Relaxed structures: P-3m1 CaI2(0001) on P-3m1 BaMg2P2(0001)

7 cells of CaI2(0001) on 7 of BaMg2P2(0001), with [5-1-40] along [5-4-10]; the film is strained by −2.7% and −2.7% in the plane and +2.4% along its normal. The learned potential PET-MAD placed the film on the substrate, for up to three pairs of terminations. DFT then relaxed up to 6 Å on each side of the interface, with the rest of the substrate held and the rest of the film rigid, and the same atoms of each slab alone.

The interface (21 Ba, 21 Ca, 42 I, 42 Mg and 42 P atoms), relaxed in r2SCAN+rVV10:
168
Lattice="-2.175 11.3017 0 -8.7 -7.5345 0 0 0 56" pbc="T T F"
Mg -8.706 -2.51 7.142
Mg -4.356 -2.51 7.142
Mg -6.531 1.257 7.142
Mg -2.181 1.257 7.142
Mg -8.706 5.025 7.142
Mg -4.356 5.025 7.142
Mg -2.181 8.792 7.142
P -8.704 -5.023 7.694
P -6.529 -1.256 7.694
P -2.179 -1.256 7.694
P -8.704 2.512 7.694
P -4.354 2.512 7.694
P -6.529 6.279 7.694
P -2.179 6.279 7.694
Ba -8.699 -7.531 9.875
Ba -6.524 -3.764 9.875
Ba -8.699 0.003 9.875
Ba -4.349 0.003 9.875
Ba -6.524 3.77 9.875
Ba -2.174 3.77 9.875
Ba -4.349 7.538 9.875
P -8.7 -2.512 11.96
P -4.35 -2.511 11.96
P -6.525 1.256 11.96
P -2.175 1.256 11.96
P -8.7 5.023 11.96
P -4.35 5.023 11.96
P -2.175 8.79 11.96
Mg -8.7 -5.023 12.719
Mg -6.525 -1.256 12.719
Mg -2.175 -1.256 12.719
Mg -8.7 2.512 12.719
Mg -4.35 2.512 12.719
Mg -6.525 6.279 12.719
Mg -2.175 6.279 12.719
Mg -8.7 -2.512 14.577
Mg -4.35 -2.511 14.577
Mg -6.525 1.256 14.577
Mg -2.175 1.256 14.577
Mg -8.7 5.023 14.577
Mg -4.35 5.023 14.577
Mg -2.175 8.79 14.577
P -8.7 -5.023 15.335
P -6.525 -1.256 15.335
P -2.175 -1.256 15.335
P -8.7 2.512 15.335
P -4.35 2.512 15.335
P -6.525 6.279 15.335
P -2.175 6.279 15.335
Ba -6.525 -3.767 17.437
Ba -8.7 0 17.437
Ba -4.35 0 17.437
Ba 0 0 17.437
Ba -6.525 3.767 17.437
Ba -2.175 3.767 17.437
Ba -4.35 7.535 17.437
P -8.7 -2.512 19.539
P -4.35 -2.511 19.539
P -6.525 1.256 19.539
P -2.175 1.256 19.539
P -8.7 5.023 19.539
P -4.35 5.023 19.539
P -2.175 8.79 19.539
Mg -8.7 -5.023 20.298
Mg -6.525 -1.256 20.298
Mg -2.175 -1.256 20.298
Mg -8.7 2.512 20.298
Mg -4.35 2.512 20.298
Mg -6.525 6.279 20.298
Mg -2.175 6.279 20.298
Mg -8.7 -2.512 22.155
Mg -4.35 -2.511 22.155
Mg -6.525 1.256 22.155
Mg -2.175 1.256 22.155
Mg -8.7 5.023 22.155
Mg -4.35 5.023 22.155
Mg -2.175 8.79 22.155
P -8.7 -5.023 22.914
P -6.525 -1.256 22.914
P -2.175 -1.256 22.914
P -8.7 2.512 22.914
P -4.35 2.512 22.914
P -6.525 6.279 22.914
P -2.175 6.279 22.914
Ba -6.528 -3.767 25.012
Ba -8.698 0.001 25.01
Ba -4.348 0.001 25.012
Ba 0 0.001 25.027
Ba -6.533 3.765 25.012
Ba -2.17 3.76 25.014
Ba -4.347 7.541 25.011
P -4.354 5.021 27.138
P -8.698 -2.519 27.171
P -4.342 -2.502 27.166
P -2.18 1.249 27.175
P -6.532 1.255 27.174
P -8.703 5.033 27.17
P -2.162 8.786 27.169
Mg -6.526 -1.256 27.739
Mg -4.354 2.504 27.738
Mg -6.528 6.286 27.73
Mg -2.17 6.275 27.729
Mg -8.706 -5.024 27.776
Mg -2.167 -1.259 27.768
Mg -8.695 2.518 27.767
I -5.376 -3.528 31.03
I -8.8 -0.797 31.021
I -4.734 0.808 31.018
I -0.704 2.427 31.013
I -8.157 3.482 31.017
I -3.527 9.414 31.022
I -4.121 5.113 31.079
Ca -10.651 3.85 32.84
Ca -7.854 -3.136 32.85
Ca -3.825 -1.53 32.855
Ca -7.231 1.156 32.85
Ca -3.198 2.774 32.876
Ca -6.613 5.466 32.885
Ca -2.57 7.083 32.883
I -6.939 -5.481 34.677
I -6.303 -1.17 34.679
I -2.253 0.44 34.676
I -9.719 1.534 34.679
I -5.688 3.123 34.691
I -1.628 4.742 34.69
I -5.063 7.454 34.694
I -5.366 -3.5 38.146
I -8.784 -0.809 38.146
I -4.745 0.806 38.146
I -0.706 2.42 38.146
I -8.163 3.496 38.146
I -4.124 5.111 38.146
I -3.502 9.416 38.146
Ca -7.852 -3.142 39.981
Ca -3.812 -1.527 39.981
Ca -7.23 1.164 39.981
Ca -3.191 2.778 39.981
Ca -10.648 3.855 39.981
Ca -6.609 5.469 39.981
Ca -2.569 7.084 39.981
I -6.92 -5.473 41.815
I -6.298 -1.168 41.815
I -2.259 0.447 41.815
I -9.716 1.523 41.815
I -5.677 3.138 41.815
I -1.637 4.752 41.815
I -5.055 7.443 41.815
I -5.366 -3.501 45.294
I -8.784 -0.81 45.294
I -4.745 0.804 45.294
I -0.706 2.419 45.294
I -8.163 3.495 45.294
I -4.123 5.11 45.294
I -3.502 9.415 45.294
Ca -7.851 -3.145 47.124
Ca -3.812 -1.53 47.124
Ca -7.23 1.161 47.124
Ca -3.191 2.775 47.124
Ca -10.648 3.851 47.124
Ca -6.609 5.466 47.124
Ca -2.569 7.08 47.124
I -6.919 -5.476 48.946
I -6.297 -1.17 48.946
I -2.258 0.444 48.946
I -9.715 1.521 48.946
I -5.676 3.135 48.946
I -1.637 4.75 48.946
I -5.055 7.441 48.946

The strained slab of P-3m1 CaI2(0001) alone (21 Ca and 42 I atoms), relaxed in r2SCAN+rVV10:
63
Lattice="-2.175 11.3017 0 -8.7 -7.5345 0 0 0 32" pbc="T T F"
I -5.355 -3.488 7.037
I -8.774 -0.798 7.038
I -4.733 0.818 7.038
I -0.696 2.433 7.039
I -8.152 3.509 7.037
I -4.112 5.123 7.039
I -3.49 9.426 7.038
Ca -7.839 -3.131 8.863
Ca -3.799 -1.516 8.862
Ca -7.218 1.174 8.861
Ca -3.179 2.789 8.866
Ca -10.636 3.866 8.862
Ca -6.596 5.48 8.863
Ca -2.557 7.094 8.865
I -6.907 -5.463 10.691
I -6.285 -1.157 10.69
I -2.247 0.457 10.692
I -9.704 1.535 10.691
I -5.666 3.148 10.692
I -1.625 4.763 10.693
I -5.043 7.454 10.693
I -5.351 -3.485 14.162
I -8.769 -0.794 14.162
I -4.73 0.82 14.162
I -0.691 2.435 14.162
I -8.148 3.511 14.162
I -4.109 5.126 14.162
I -3.487 9.431 14.162
Ca -7.837 -3.127 15.998
Ca -3.797 -1.512 15.998
Ca -7.215 1.179 15.998
Ca -3.176 2.793 15.998
Ca -10.633 3.869 15.998
Ca -6.594 5.484 15.998
Ca -2.554 7.098 15.998
I -6.905 -5.458 17.832
I -6.283 -1.153 17.832
I -2.244 0.462 17.832
I -9.701 1.538 17.832
I -5.662 3.152 17.832
I -1.622 4.767 17.832
I -5.04 7.458 17.832
I -5.351 -3.486 21.31
I -8.769 -0.795 21.31
I -4.73 0.819 21.31
I -0.691 2.434 21.31
I -8.148 3.51 21.31
I -4.108 5.125 21.31
I -3.487 9.43 21.31
Ca -7.836 -3.13 23.14
Ca -3.797 -1.516 23.14
Ca -7.215 1.175 23.14
Ca -3.176 2.79 23.14
Ca -10.633 3.866 23.14
Ca -6.593 5.481 23.14
Ca -2.554 7.095 23.14
I -6.904 -5.461 24.963
I -6.282 -1.155 24.963
I -2.243 0.459 24.963
I -9.7 1.535 24.963
I -5.661 3.15 24.963
I -1.622 4.765 24.963
I -5.04 7.455 24.963
